Relaxed structures from a DFT study of an O vacancy near the interface of amorphous Al2O3 on amorphous InGaZnO4

They can include metastable forms and reference structures, such as a clean host or a free molecule. Learned potentials proposed many of the starting structures, and made any amorphous part.

A reaction's end (Al52Ga20H2In20O157Zn20), relaxed in r2SCAN:
271
Lattice="11 0 0 0 11 0 0 0 25.6374" pbc="T T T"
O 7.617 9.433 0.212
Ga 8.318 3.755 0.294
O 0.389 9.931 0.29
In 2.53 3.833 0.491
O 5.706 7.053 0.589
Zn 7.116 0.255 0.786
Zn 3.527 0.527 0.807
H 5.058 9.584 0.944
In 3.536 7.227 1.018
In 9.475 9.121 1.03
Ga 5.722 5.198 1.064
O 8.974 5.341 1.069
O 5.859 3.21 1.162
In 10.96 6.165 1.183
O 1.458 7.761 1.164
O 3.854 5.21 1.35
H 5.376 9.061 1.364
O 9.044 2.682 1.626
O 0.347 1.016 1.726
Zn 10.945 2.926 1.671
O 3.06 2.163 1.756
Zn 1.702 9.744 1.86
O 0.914 4.492 2.168
O 5.846 0.364 2.338
O 8.715 10.653 2.378
O 9.613 7.561 2.489
Ga 5.762 2.169 2.603
O 6.349 5.573 2.859
Zn 8.398 5.844 2.918
Ga 10.299 0.316 3.049
O 4.163 7.72 2.974
O 0.351 9.748 3.42
In 3.963 9.929 3.418
Zn 8.834 2.905 3.54
Ga 2.803 2.041 3.564
O 0.974 6.707 3.674
O 7.115 2.168 3.868
O 4.56 2.724 3.921
Ga 10.685 8.004 3.927
Zn 4.926 4.74 3.981
Ga 1.251 4.877 3.993
In 7.231 10.933 4.104
O 9.32 4.616 4.23
Zn 2.799 7.115 4.238
In 5.935 7.392 4.239
O 1.486 3.026 4.313
O 5.783 9.453 4.337
O 10.034 1.462 4.459
O 2.832 0.512 4.59
O 3.134 5.194 4.572
O 7.836 6.961 4.953
O 2.832 8.829 5.091
Zn 1.421 10.146 5.061
O 8.645 10.061 5.396
Ga 5.749 2.497 5.505
O 6.144 4.321 5.522
Zn 0.131 2.921 5.708
O 10.586 8.156 5.72
O 6.552 0.922 5.942
O 0.815 4.944 5.94
In 8.232 5.055 5.931
O 4.966 6.857 6.067
In 9.654 0.542 6.43
In 2.762 4.157 6.467
O 4.184 2.468 6.599
In 8.6 8.263 6.554
Zn 0.236 6.595 6.731
O 0.654 10.746 6.721
Zn 2.857 0.969 6.768
In 3.804 8.332 6.901
O 9.716 2.617 7.021
O 1.536 2.529 7.152
Zn 5.623 5.437 7.342
O 4.122 10.426 7.251
O 9.342 6.348 7.351
O 1.675 7.738 7.603
In 6.324 10.85 7.672
O 7.413 4.439 7.767
O 6.984 8.83 7.765
Ga 0.749 9.354 7.932
O 8.4 0.42 8.133
O 3.985 4.579 8.104
In 8.075 2.571 8.514
O 6.062 1.901 8.648
Ga 4.382 2.722 8.566
O 10.057 9.06 8.646
In 0.246 3.036 8.777
Zn 8.508 5.53 9.004
O 4.144 8.367 9.002
O 3.32 1.185 9.088
O 5.908 6.151 9.219
Ga 3.833 10.275 9.16
O 1.918 9.8 9.346
O 10.913 1.144 9.58
O 9.438 3.83 9.62
Zn 2.223 7.65 9.58
In 6.26 8.176 9.638
O 5.66 10.404 9.785
O 1.69 3.89 9.991
In 9.337 10.92 9.983
Zn 1.645 0.582 10.075
Ga 9.953 7.897 10.145
O 8.288 7.065 10.216
Ga 4.648 5.298 10.252
O 4.531 3.425 10.384
O 0.465 6.928 10.367
Zn 6.093 1.279 10.552
O 8.053 1.513 10.573
O 3.18 6.428 10.731
Ga 2.877 3.011 11.197
O 9.738 9.367 11.307
In 1.196 5.327 11.581
O 2.193 1.395 11.699
In 9.208 2.84 11.701
O 3.378 9.345 11.823
Zn 7.506 6.256 11.943
O 5.892 8.486 11.938
O 5.427 5.92 11.955
Ga 4.22 7.5 11.954
O 5.219 1.214 12.238
O 10.975 3.66 12.24
O 8.136 4.524 12.384
Zn 4.992 10.321 12.374
O 2.833 4.251 12.526
O 10.123 1.065 12.76
Ga 0.948 1.25 13.034
Ga 9.797 8.921 13.097
O 8.302 7.73 13.204
Ga 2.294 9.105 13.319
Zn 4.37 4.901 13.396
O 0.554 8.262 13.411
O 3.279 7.336 13.502
O 0.592 5.596 13.633
Ga 5.93 2.033 13.685
Ga 6.693 8.426 13.748
O 7.783 2.171 13.762
O 1.535 10.737 13.913
O 5.881 3.843 14.003
Al 0.078 3.972 14.03
Al 7.771 4.045 14.043
O 6.252 10.177 14.057
O 1.019 2.504 14.334
Al 0.668 6.965 14.639
O 9.5 9.925 14.586
In 9.318 1.065 14.776
O 9.462 3.777 14.831
O 7.494 5.558 15.036
O 3.122 9.216 15.106
O 5.76 7.592 15.215
O 4.147 5.681 15.341
Al 3.666 7.492 15.319
O 5.333 1.438 15.376
O 10.226 7.223 15.601
O 1.994 6.76 15.739
Al 1.955 10.424 15.651
Al 6.201 10.915 15.662
O 3.094 3.384 15.847
Al 5.85 5.664 15.814
Al 8.666 6.474 16.049
Al 9.848 8.962 16.04
Al 1.429 2.503 16.085
O 0.689 4.249 16.11
Al 2.475 5.035 16.086
O 7.844 0.292 16.219
O 2.267 0.978 16.322
Al 4.617 2.741 16.423
O 8.214 8.231 16.367
O 0.477 9.653 16.391
O 10.56 1.854 16.472
Al 9.858 3.561 16.661
O 5.772 4.08 16.775
O 5.553 9.737 16.796
Al 6.535 8.202 16.927
O 8.104 2.784 17.237
O 8.959 5.127 17.193
O 3.985 7.65 17.296
O 6.677 6.371 17.361
Al 7.312 4.299 17.616
O 2.749 10.145 17.72
Al 7.926 1.129 17.776
O 4.322 1.911 17.942
O 2.548 5.2 17.861
Al 4.214 9.296 17.853
O 1.564 2.561 18.079
Al 1.002 9.566 18.103
Al 2.656 1.033 18.159
Al 2.762 6.862 18.341
O 10.341 3.496 18.51
Al 1.181 4.291 18.64
O 1.4 7.929 18.581
O 10.221 9.08 18.614
O 6.516 0.51 18.661
Al 10.911 1.775 18.656
O 6.771 8.481 18.714
O 9.346 0.798 18.771
O 0.893 0.192 18.856
O 0.145 5.73 18.921
Al 7.23 6.767 19.142
Al 9.483 5.024 19.227
O 7.496 4.709 19.331
O 8.966 6.809 19.347
Al 10.719 7.422 19.301
Al 5.144 1.486 19.483
O 4.58 9.324 19.642
Al 9.508 10.296 19.687
Al 6.415 9.944 19.799
O 3.363 0.868 19.909
O 3.491 6.722 19.954
O 5.978 6.36 20.345
O 1.911 4.228 20.351
O 0.471 1.904 20.475
O 6.019 2.77 20.472
O 8.019 10.16 20.537
Al 1.006 0.192 20.745
Al 4.878 7.741 20.74
Al 6.187 4.595 20.78
O 5.592 0.321 20.895
O 2.09 9.744 20.873
O 9.794 4.689 20.967
O 0.129 7.46 21.035
Al 3.788 10.447 20.968
Al 2.987 5.454 21.064
O 10.47 10.376 21.122
Al 1.341 2.986 21.487
O 6.239 8.742 21.464
O 4.412 4.541 21.641
Al 6.618 1.617 21.832
Al 0.095 5.758 21.829
Al 1.697 8.155 21.785
O 3.649 8.232 22.013
O 1.869 6.267 22.166
Al 7.618 9.584 22.159
O 8.289 2.301 22.265
O 7.221 4.823 22.296
Al 8.889 4.138 22.39
O 2.732 2.429 22.504
O 1.042 0.453 22.578
O 0.492 3.971 22.65
O 3.903 10.898 22.792
Al 4.176 3.344 22.928
Al 10.65 10.225 22.899
O 7.016 0.075 23.033
O 9.1 9.054 23.014
O 5.631 2.349 23.149
O 9.857 5.905 23.144
Al 2.521 0.842 23.338
O 0.825 8.852 23.304
O 5.049 6.396 23.584
Al 4.201 7.886 23.627
Al 6.609 5.723 23.703
Al 9.326 7.437 23.784
Al 5.382 10.8 23.789
Al 8.72 1.68 23.888
O 10.035 0.512 24.234
O 9.341 3.506 24.21
O 7.624 7.119 24.195
O 5.428 9.075 24.23
Al 0.113 3.991 24.334
O 4.067 3.424 24.701
O 2.905 8.058 24.802
O 2.204 0.572 25.02
Al 5.719 2.569 25.035
Al 1.102 8.418 25.043
O 6.727 4.548 25.067
O 7.517 1.894 25.195
O 1.03 5.191 25.227
O 10.329 7.684 25.242
Al 6.598 8.164 25.211
O 5.166 0.756 25.285
O 0.636 2.623 25.354
Al 0.475 0.77 25.525

A reaction's end (Al52Ga20H2In20O157Zn20), relaxed in r2SCAN:
271
Lattice="11 0 0 0 11 0 0 0 25.6374" pbc="T T T"
O 7.568 9.468 0.196
Ga 8.34 3.743 0.31
O 0.328 9.928 0.275
In 2.593 3.861 0.529
O 5.767 7.123 0.645
Zn 3.66 0.24 0.689
Zn 6.975 0.231 0.787
H 3.919 9.559 0.816
In 3.659 7.49 0.996
In 9.41 9.111 1.01
Ga 5.7 5.241 1.07
O 9.021 5.326 1.08
O 5.826 3.206 1.176
In 0.003 6.168 1.18
O 1.48 7.791 1.156
O 3.845 5.357 1.32
O 9.079 2.682 1.649
Zn 10.963 2.932 1.707
O 0.351 1.002 1.764
O 3.238 1.999 1.757
Zn 1.42 9.605 1.918
O 0.997 4.481 2.143
O 5.571 0.214 2.387
O 8.638 10.668 2.369
Ga 5.463 2.069 2.518
O 9.585 7.566 2.482
H 2.669 10.39 2.532
O 6.347 5.594 2.87
Zn 8.407 5.812 2.904
Ga 10.222 0.349 3.047
O 4.209 7.848 3.043
Ga 2.751 1.972 3.547
Zn 8.66 2.883 3.522
O 0.209 9.75 3.508
O 0.937 6.708 3.645
O 6.956 2.059 3.719
In 4.119 9.944 3.705
O 4.471 2.743 3.956
Zn 4.934 4.728 3.976
Ga 1.282 4.87 3.971
Ga 10.604 7.971 3.97
In 7.273 10.942 4.141
O 1.43 2.984 4.249
O 9.274 4.551 4.223
Zn 2.781 7.133 4.178
In 5.984 7.366 4.269
O 9.924 1.472 4.465
O 3.132 5.21 4.552
O 5.915 9.425 4.572
O 2.845 0.499 4.667
O 7.888 6.947 4.98
O 2.811 8.807 5.137
Zn 1.393 10.124 5.062
O 8.68 10.042 5.436
Ga 5.731 2.476 5.465
O 6.174 4.285 5.488
Zn 0.086 2.937 5.671
O 10.602 8.119 5.762
O 0.817 4.926 5.898
In 8.245 5.035 5.946
O 6.634 0.974 5.972
O 4.985 6.82 6.078
In 2.768 4.136 6.447
In 9.665 0.541 6.459
O 4.19 2.446 6.6
In 8.622 8.252 6.607
O 0.667 10.737 6.737
Zn 2.839 0.958 6.812
Zn 0.249 6.553 6.756
In 3.81 8.276 6.93
O 9.711 2.623 7.032
O 1.514 2.535 7.12
O 4.154 10.387 7.24
Zn 5.632 5.414 7.357
O 9.361 6.309 7.378
O 1.683 7.701 7.621
In 6.333 10.835 7.663
O 7.399 4.431 7.775
O 6.996 8.817 7.796
Ga 0.752 9.323 7.927
O 3.978 4.568 8.085
O 8.404 0.409 8.156
In 8.062 2.559 8.517
Ga 4.386 2.716 8.556
O 10.057 9.033 8.634
O 6.056 1.884 8.66
In 0.238 3.031 8.764
O 3.304 1.167 9.036
Zn 8.501 5.511 9.023
O 4.148 8.346 9.021
Ga 3.841 10.256 9.15
O 5.905 6.138 9.235
O 1.923 9.781 9.337
O 10.917 1.131 9.555
O 9.429 3.814 9.626
Zn 2.22 7.644 9.601
In 6.264 8.166 9.658
O 5.654 10.396 9.791
O 1.677 3.888 9.985
In 9.339 10.927 10.008
Zn 1.646 0.567 10.058
Ga 9.949 7.888 10.145
O 8.286 7.056 10.224
Ga 4.65 5.29 10.274
O 4.517 3.417 10.374
O 0.462 6.924 10.376
Zn 6.093 1.264 10.557
O 8.048 1.512 10.585
O 3.178 6.415 10.744
Ga 2.864 3.012 11.191
O 9.741 9.36 11.305
In 1.189 5.323 11.584
O 2.191 1.387 11.678
In 9.206 2.843 11.706
O 3.381 9.339 11.819
O 5.895 8.479 11.943
O 5.426 5.914 11.969
Zn 7.508 6.259 11.956
Ga 4.22 7.494 11.961
O 5.213 1.212 12.239
O 10.977 3.656 12.248
O 8.136 4.526 12.386
Zn 4.991 10.317 12.374
O 2.831 4.244 12.525
O 10.125 1.054 12.742
Ga 0.949 1.248 13.019
Ga 9.803 8.923 13.1
O 8.308 7.733 13.207
Ga 2.297 9.105 13.316
Zn 4.366 4.89 13.404
O 0.557 8.265 13.409
O 3.276 7.337 13.504
O 0.588 5.601 13.63
Ga 5.936 2.03 13.682
O 7.789 2.17 13.754
Ga 6.7 8.431 13.752
O 1.544 10.741 13.902
O 5.885 3.839 14.005
Al 0.087 3.974 14.042
Al 7.773 4.045 14.044
O 6.26 10.182 14.053
O 1.019 2.493 14.326
Al 0.671 6.969 14.639
O 9.507 9.93 14.586
In 9.328 1.069 14.77
O 9.462 3.773 14.829
O 7.498 5.563 15.031
O 3.131 9.223 15.101
O 5.764 7.595 15.214
O 4.152 5.686 15.337
Al 3.67 7.498 15.318
O 5.341 1.441 15.375
O 10.232 7.231 15.603
Al 1.964 10.433 15.641
O 1.998 6.765 15.738
Al 6.212 10.92 15.659
O 3.101 3.388 15.834
Al 5.855 5.671 15.812
Al 8.671 6.481 16.044
Al 9.855 8.97 16.045
Al 1.437 2.506 16.075
O 0.695 4.253 16.075
Al 2.479 5.038 16.077
O 7.853 0.301 16.215
O 2.278 0.984 16.315
Al 4.625 2.748 16.417
O 8.217 8.239 16.361
O 0.489 9.662 16.382
O 10.567 1.86 16.468
Al 9.858 3.564 16.657
O 5.778 4.087 16.773
O 5.562 9.743 16.791
Al 6.54 8.207 16.925
O 8.11 2.795 17.235
O 8.967 5.135 17.186
O 3.991 7.659 17.286
O 6.685 6.376 17.358
Al 7.318 4.311 17.615
O 2.758 10.156 17.716
Al 7.932 1.139 17.772
Al 4.221 9.305 17.846
O 4.33 1.923 17.939
O 2.55 5.202 17.851
O 1.572 2.571 18.067
Al 1.014 9.578 18.095
Al 2.667 1.044 18.154
Al 2.766 6.867 18.326
O 10.353 3.507 18.498
Al 10.92 1.785 18.648
Al 1.192 4.295 18.646
O 1.409 7.94 18.573
O 10.229 9.092 18.597
O 6.521 0.523 18.654
O 6.772 8.485 18.711
O 0.9 0.202 18.85
O 9.355 0.812 18.763
O 0.16 5.739 18.917
Al 7.242 6.774 19.139
Al 9.495 5.034 19.218
O 7.509 4.723 19.328
O 8.978 6.82 19.334
Al 10.729 7.433 19.29
Al 5.154 1.503 19.481
O 4.587 9.342 19.632
Al 9.523 10.309 19.676
Al 6.421 9.958 19.791
O 3.368 0.884 19.906
O 3.512 6.721 19.928
O 1.925 4.229 20.349
O 5.996 6.372 20.351
O 0.483 1.92 20.464
O 6.035 2.787 20.468
O 8.031 10.168 20.517
Al 1.017 0.209 20.739
Al 4.89 7.755 20.716
Al 6.203 4.609 20.789
O 5.6 0.34 20.891
O 2.1 9.76 20.872
O 9.814 4.694 20.953
Al 2.999 5.465 21.048
O 0.131 7.481 21.023
Al 3.797 10.465 20.963
O 10.477 10.397 21.115
O 6.247 8.762 21.45
Al 1.348 2.994 21.493
O 4.422 4.562 21.641
Al 6.635 1.644 21.835
Al 0.102 5.774 21.813
Al 1.697 8.171 21.777
O 3.659 8.23 21.983
O 1.871 6.278 22.139
Al 7.632 9.601 22.14
O 8.31 2.323 22.275
O 7.244 4.835 22.305
Al 8.925 4.167 22.398
O 2.74 2.448 22.519
O 1.052 0.479 22.568
O 0.49 3.974 22.656
O 3.911 10.92 22.79
Al 4.184 3.37 22.934
Al 10.652 10.258 22.894
O 7.028 0.087 23.013
O 9.101 9.078 23.013
O 5.654 2.4 23.143
O 9.846 5.928 23.108
Al 2.524 0.854 23.349
O 0.804 8.874 23.285
O 5.077 6.395 23.612
Al 4.183 7.856 23.599
Al 6.637 5.728 23.716
Al 9.334 7.453 23.767
Al 5.404 10.789 23.76
Al 8.745 1.714 23.901
O 10.055 0.542 24.231
O 9.376 3.526 24.226
O 7.637 7.137 24.196
O 5.401 9.066 24.206
Al 0.155 3.967 24.353
O 4.081 3.441 24.709
O 2.829 7.93 24.693
O 2.213 0.542 25.027
Al 5.752 2.612 25.03
Al 1.095 8.399 25.007
O 6.737 4.574 25.105
O 5.275 0.778 25.246
O 7.547 1.948 25.209
O 1.043 5.189 25.228
O 10.328 7.675 25.238
Al 6.585 8.183 25.184
O 0.681 2.617 25.393
Al 0.497 0.77 25.549

A reaction's end (Al52Ga20H2In20O157Zn20), relaxed in r2SCAN:
271
Lattice="11 0 0 0 11 0 0 0 25.6374" pbc="T T T"
O 7.618 9.434 0.21
Ga 8.318 3.755 0.294
O 0.389 9.931 0.289
In 2.53 3.833 0.491
O 5.706 7.053 0.589
Zn 7.116 0.255 0.785
Zn 3.528 0.528 0.806
In 3.536 7.226 1.018
In 9.475 9.121 1.029
H 5.068 9.587 0.96
Ga 5.722 5.199 1.064
O 8.973 5.341 1.069
O 5.859 3.211 1.162
In 10.96 6.166 1.184
O 1.458 7.761 1.164
O 3.854 5.209 1.35
H 5.381 9.053 1.37
O 9.044 2.683 1.626
O 0.347 1.016 1.726
Zn 10.945 2.925 1.671
O 3.06 2.163 1.756
Zn 1.702 9.743 1.86
O 0.914 4.492 2.168
O 5.846 0.366 2.337
O 8.714 10.653 2.378
O 9.612 7.561 2.488
Ga 5.763 2.171 2.603
O 6.349 5.572 2.859
Zn 8.398 5.844 2.919
Ga 10.299 0.316 3.049
O 4.162 7.718 2.974
O 0.351 9.748 3.42
In 3.962 9.928 3.417
Zn 8.834 2.905 3.54
Ga 2.803 2.041 3.565
O 0.973 6.707 3.674
O 7.115 2.169 3.868
O 4.56 2.724 3.921
Ga 10.685 8.005 3.927
Zn 4.926 4.74 3.981
Ga 1.25 4.877 3.993
In 7.23 10.934 4.103
O 9.32 4.616 4.23
Zn 2.798 7.115 4.238
In 5.935 7.391 4.238
O 1.485 3.025 4.313
O 5.783 9.453 4.335
O 10.034 1.462 4.459
O 2.832 0.513 4.591
O 3.133 5.194 4.572
O 7.835 6.96 4.952
O 2.832 8.829 5.091
Zn 1.421 10.146 5.061
O 8.644 10.061 5.396
Ga 5.748 2.497 5.505
O 6.144 4.321 5.522
Zn 0.13 2.921 5.708
O 10.586 8.156 5.72
O 6.551 0.921 5.942
O 0.814 4.944 5.94
In 8.232 5.055 5.931
O 4.966 6.857 6.066
In 9.653 0.542 6.43
In 2.761 4.157 6.468
O 4.183 2.468 6.599
In 8.6 8.263 6.553
Zn 0.235 6.595 6.731
O 0.653 10.746 6.721
Zn 2.857 0.968 6.768
In 3.804 8.332 6.9
O 9.716 2.616 7.021
O 1.535 2.529 7.152
Zn 5.623 5.437 7.341
O 4.122 10.426 7.25
O 9.342 6.348 7.351
O 1.674 7.737 7.603
In 6.323 10.85 7.672
O 7.413 4.439 7.767
O 6.984 8.829 7.765
Ga 0.749 9.354 7.932
O 8.4 0.42 8.133
O 3.984 4.579 8.104
In 8.075 2.571 8.514
O 6.061 1.901 8.648
Ga 4.381 2.722 8.566
O 10.057 9.06 8.646
In 0.245 3.036 8.777
Zn 8.507 5.53 9.003
O 4.144 8.366 9.001
O 3.32 1.184 9.087
O 5.908 6.151 9.218
Ga 3.832 10.275 9.159
O 1.917 9.799 9.346
O 10.913 1.145 9.581
O 9.438 3.83 9.62
Zn 2.223 7.65 9.579
In 6.26 8.176 9.638
O 5.66 10.404 9.785
O 1.69 3.891 9.991
In 9.337 10.92 9.983
Zn 1.645 0.582 10.075
Ga 9.953 7.897 10.145
O 8.287 7.065 10.215
Ga 4.647 5.298 10.251
O 4.53 3.425 10.383
O 0.465 6.928 10.367
Zn 6.093 1.279 10.552
O 8.053 1.513 10.573
O 3.18 6.428 10.731
Ga 2.876 3.011 11.198
O 9.737 9.367 11.307
In 1.195 5.328 11.581
O 2.193 1.395 11.699
In 9.208 2.839 11.701
O 3.378 9.345 11.822
Zn 7.506 6.256 11.942
O 5.892 8.486 11.938
O 5.427 5.92 11.954
Ga 4.22 7.5 11.954
O 5.219 1.214 12.238
O 10.975 3.66 12.24
O 8.136 4.524 12.384
Zn 4.992 10.321 12.374
O 2.833 4.252 12.526
O 10.123 1.065 12.76
Ga 0.948 1.25 13.034
Ga 9.797 8.921 13.097
O 8.302 7.729 13.204
Ga 2.294 9.105 13.319
Zn 4.37 4.901 13.395
O 0.554 8.262 13.411
O 3.28 7.336 13.502
O 0.591 5.596 13.633
Ga 5.93 2.033 13.685
Ga 6.693 8.426 13.748
O 7.783 2.171 13.762
O 1.536 10.737 13.912
O 5.881 3.843 14.003
Al 0.078 3.972 14.031
Al 7.771 4.045 14.043
O 6.252 10.177 14.057
O 1.019 2.503 14.334
Al 0.668 6.965 14.639
O 9.5 9.925 14.585
In 9.319 1.065 14.776
O 9.462 3.777 14.832
O 7.494 5.558 15.036
O 3.122 9.216 15.106
O 5.76 7.591 15.215
O 4.147 5.681 15.341
Al 3.666 7.492 15.319
O 5.333 1.438 15.376
O 10.226 7.223 15.601
O 1.994 6.76 15.739
Al 1.955 10.424 15.651
Al 6.201 10.915 15.662
O 3.094 3.384 15.847
Al 5.85 5.664 15.814
Al 8.666 6.474 16.049
Al 9.848 8.962 16.04
Al 1.43 2.503 16.085
O 0.689 4.249 16.109
Al 2.475 5.035 16.086
O 7.844 0.293 16.219
O 2.267 0.978 16.322
Al 4.617 2.741 16.423
O 8.214 8.231 16.367
O 0.477 9.653 16.391
O 10.56 1.854 16.473
Al 9.858 3.561 16.661
O 5.772 4.08 16.775
O 5.553 9.737 16.796
Al 6.535 8.202 16.927
O 8.104 2.784 17.238
O 8.959 5.127 17.193
O 3.985 7.65 17.296
O 6.677 6.371 17.361
Al 7.312 4.299 17.616
O 2.75 10.145 17.72
Al 7.926 1.129 17.776
O 4.322 1.911 17.942
O 2.548 5.2 17.861
Al 4.215 9.296 17.853
O 1.564 2.561 18.079
Al 1.002 9.566 18.104
Al 2.656 1.033 18.159
Al 2.762 6.862 18.341
O 10.341 3.496 18.51
Al 1.181 4.291 18.64
O 1.4 7.929 18.581
O 10.221 9.081 18.614
O 6.516 0.51 18.661
Al 10.911 1.775 18.656
O 6.771 8.481 18.714
O 9.346 0.799 18.772
O 0.893 0.192 18.856
O 0.145 5.73 18.921
Al 7.23 6.767 19.142
Al 9.484 5.024 19.227
O 7.496 4.709 19.331
O 8.966 6.809 19.348
Al 10.719 7.422 19.301
Al 5.145 1.486 19.483
O 4.581 9.324 19.642
Al 9.509 10.296 19.688
Al 6.415 9.944 19.799
O 3.363 0.868 19.909
O 3.491 6.722 19.954
O 5.978 6.36 20.345
O 1.911 4.228 20.351
O 0.471 1.904 20.475
O 6.019 2.77 20.472
O 8.019 10.16 20.537
Al 1.007 0.193 20.745
Al 4.878 7.741 20.74
Al 6.187 4.596 20.78
O 5.592 0.321 20.895
O 2.09 9.744 20.873
O 9.794 4.689 20.967
O 0.129 7.461 21.035
Al 3.788 10.447 20.968
Al 2.987 5.454 21.064
O 10.47 10.377 21.122
Al 1.341 2.987 21.488
O 6.239 8.742 21.464
O 4.412 4.542 21.641
Al 6.618 1.617 21.832
Al 0.096 5.758 21.829
Al 1.697 8.155 21.785
O 3.649 8.232 22.013
O 1.869 6.268 22.166
Al 7.619 9.584 22.159
O 8.29 2.301 22.265
O 7.221 4.824 22.296
Al 8.889 4.138 22.39
O 2.732 2.429 22.504
O 1.042 0.453 22.578
O 0.493 3.971 22.65
O 3.903 10.898 22.792
Al 4.176 3.345 22.928
Al 10.65 10.225 22.899
O 7.016 0.074 23.033
O 9.1 9.055 23.014
O 5.631 2.35 23.149
O 9.858 5.905 23.145
Al 2.521 0.842 23.338
O 0.825 8.852 23.304
O 5.049 6.396 23.584
Al 4.201 7.886 23.628
Al 6.609 5.724 23.703
Al 9.326 7.437 23.784
Al 5.383 10.799 23.789
Al 8.72 1.68 23.889
O 10.036 0.513 24.234
O 9.341 3.507 24.21
O 7.623 7.119 24.194
O 5.427 9.075 24.232
Al 0.114 3.992 24.334
O 4.067 3.424 24.701
O 2.904 8.058 24.802
O 2.204 0.572 25.02
Al 5.72 2.57 25.035
Al 1.101 8.417 25.043
O 6.727 4.548 25.067
O 7.518 1.895 25.195
O 1.03 5.191 25.228
O 10.329 7.684 25.242
Al 6.598 8.165 25.211
O 5.167 0.756 25.285
O 0.637 2.624 25.354
Al 0.475 0.77 25.525
